Relaxed point defects in YSi (Cmcm)

Each is one defect in a periodic cell, named by the atoms that it adds and removes. Nearby atoms may have rearranged, and its site needn't be the most stable one. Unless it was free, the lattice is the bulk crystal's, which may come from another functional.

One interstitial Au atom (AuSi32Y32), relaxed in r2SCAN with the lattice free:
65
Lattice="8.6328 0 7.7276 0 -10.6027 -7.7276 17.2656 -21.2054 -15.4553" pbc="T T T"
Si 19.434 -31.044 -20.293
Y 15.135 -27.99 -20.306
Si 17.226 -27.287 -18.286
Si 23.705 -31.021 -16.46
Y 19.434 -27.978 -16.39
Si 17.254 -25.681 -16.396
Y 12.944 -22.696 -16.435
Y 17.266 -22.687 -16.436
Y 25.697 -30.442 -14.495
Si 21.616 -27.299 -14.495
Y 19.434 -25.028 -14.495
Si 15.075 -22.053 -14.495
Si 21.614 -25.681 -12.593
Y 17.266 -22.687 -12.553
Y 21.602 -22.687 -12.553
Si 10.801 -20.396 -12.567
Y 6.468 -17.388 -12.578
Y 10.801 -17.375 -12.599
Si 15.072 -20.418 -12.53
Si 8.593 -16.684 -10.704
Si 13.009 -16.684 -10.704
Y 23.75 -25.009 -10.631
Si 19.434 -22.016 -10.617
Y 12.951 -19.713 -10.628
Y 17.284 -19.713 -10.634
Y 10.801 -17.214 -9.033
Si 15.163 -20.418 -8.732
Si 19.434 -20.396 -8.695
Y 15.1 -17.388 -8.683
Si 8.65 -15.1 -8.715
Si 12.952 -15.1 -8.715
Y 4.337 -12.085 -8.708
Y 8.658 -12.093 -8.708
Y 17.277 -19.727 -6.767
Y 21.591 -19.727 -6.767
Si 12.942 -16.72 -6.767
Si 17.252 -16.697 -6.767
Y 10.801 -14.429 -6.767
Y 15.093 -14.41 -6.767
Si 6.528 -11.45 -6.767
Si 10.801 -11.399 -6.767
Si 17.254 -15.078 -4.865
Si 12.952 -15.1 -4.819
Y 8.658 -12.093 -4.826
Y 12.944 -12.093 -4.826
Si 6.531 -9.816 -4.802
Y 2.168 -6.612 -4.501
Y 19.434 -14.376 -2.962
Y 15.118 -14.406 -2.903
Si 10.801 -11.414 -2.917
Si 15.118 -11.411 -2.903
Y 4.318 -9.11 -2.906
Y 8.652 -9.11 -2.9
Si 4.376 -6.082 -2.83
Si 10.801 -9.838 -0.968
Y 6.502 -6.785 -0.956
Si 4.348 -4.475 -0.941
Y 13.171 -9.237 0.961
Au 10.801 -7.941 0.961
Si 8.661 -6.118 0.961
Y 6.51 -3.807 0.961
Si 2.168 -0.855 0.961
Si 8.65 -4.498 2.908
Si 6.485 -0.809 4.824
Y 10.801 -3.773 4.883
